Relaxed crystal structures

Ba2SbI (R-3m), relaxed in r2SCAN+rVV10:
{"group": "R-3m", "cell": {"a": 5.051, "c": 24.538}, "sites": [["Ba", "6c", 0, 0, 0.2603], ["Sb", "3a", 0, 0, 0], ["I", "3b", 0, 0, 0.5]]}

Sr2AsI (R-3m), relaxed in r2SCAN+rVV10:
{"group": "R-3m", "cell": {"a": 4.588, "c": 23.304}, "sites": [["Sr", "6c", 0, 0, 0.2667], ["As", "3a", 0, 0, 0], ["I", "3b", 0, 0, 0.5]]}

Sr2PI (R-3m), relaxed in r2SCAN+rVV10:
{"group": "R-3m", "cell": {"a": 4.506, "c": 23.287}, "sites": [["Sr", "6c", 0, 0, 0.2681], ["P", "3a", 0, 0, 0], ["I", "3b", 0, 0, 0.5]]}

Mg2SbI (I-42d), relaxed in r2SCAN+rVV10:
{"group": "I-42d", "cell": {"a": 6.487, "c": 13.511}, "sites": [["Mg", "8d", 0.2095, 0.25, 0.125], ["Sb", "4a", 0, 0, 0], ["I", "4b", 0, 0, 0.5]]}

Ba2AsBr (R-3m), relaxed in r2SCAN+rVV10:
{"group": "R-3m", "cell": {"a": 4.759, "c": 23.277}, "sites": [["Ba", "6c", 0, 0, 0.2599], ["As", "3a", 0, 0, 0], ["Br", "3b", 0, 0, 0.5]]}

Ra2AsBr (R-3m), relaxed in r2SCAN+rVV10:
{"group": "R-3m", "cell": {"a": 4.906, "c": 23.969}, "sites": [["Ra", "6c", 0, 0, 0.2598], ["As", "3a", 0, 0, 0], ["Br", "3b", 0, 0, 0.5]]}

Sr2AsCl (R-3m), relaxed in r2SCAN+rVV10:
{"group": "R-3m", "cell": {"a": 4.494, "c": 21.017}, "sites": [["Sr", "6c", 0, 0, 0.2579], ["As", "3a", 0, 0, 0], ["Cl", "3b", 0, 0, 0.5]]}

Mg2PBr (R-3m), relaxed in r2SCAN+rVV10:
{"group": "R-3m", "cell": {"a": 3.904, "c": 19.37}, "sites": [["Mg", "6c", 0, 0, 0.2716], ["P", "3a", 0, 0, 0], ["Br", "3b", 0, 0, 0.5]]}

Mg2PBr (P3m1), relaxed in r2SCAN+rVV10:
{"group": "P3m1", "cell": {"a": 3.951, "c": 6.742}, "sites": [["Mg", "1a", 0, 0, 0], ["Mg", "1b", "1/3", "2/3", 0.3487], ["P", "1c", "2/3", "1/3", 0.1576], ["Br", "1a", 0, 0, 0.615]]}

Mg2AsI (P3m1), relaxed in r2SCAN+rVV10:
{"group": "P3m1", "cell": {"a": 4.119, "c": 7.189}, "sites": [["Mg", "1a", 0, 0, 0], ["Mg", "1b", "1/3", "2/3", 0.3316], ["As", "1c", "2/3", "1/3", 0.1482], ["I", "1a", 0, 0, 0.6071]]}

Ba2NI (R-3m), relaxed in r2SCAN+rVV10:
{"group": "R-3m", "cell": {"a": 4.177, "c": 24.838}, "sites": [["Ba", "6c", 0, 0, 0.2753], ["N", "3a", 0, 0, 0], ["I", "3b", 0, 0, 0.5]]}

Sr2PBr (R-3m), relaxed in r2SCAN+rVV10:
{"group": "R-3m", "cell": {"a": 4.446, "c": 21.96}, "sites": [["Sr", "6c", 0, 0, 0.2633], ["P", "3a", 0, 0, 0], ["Br", "3b", 0, 0, 0.5]]}
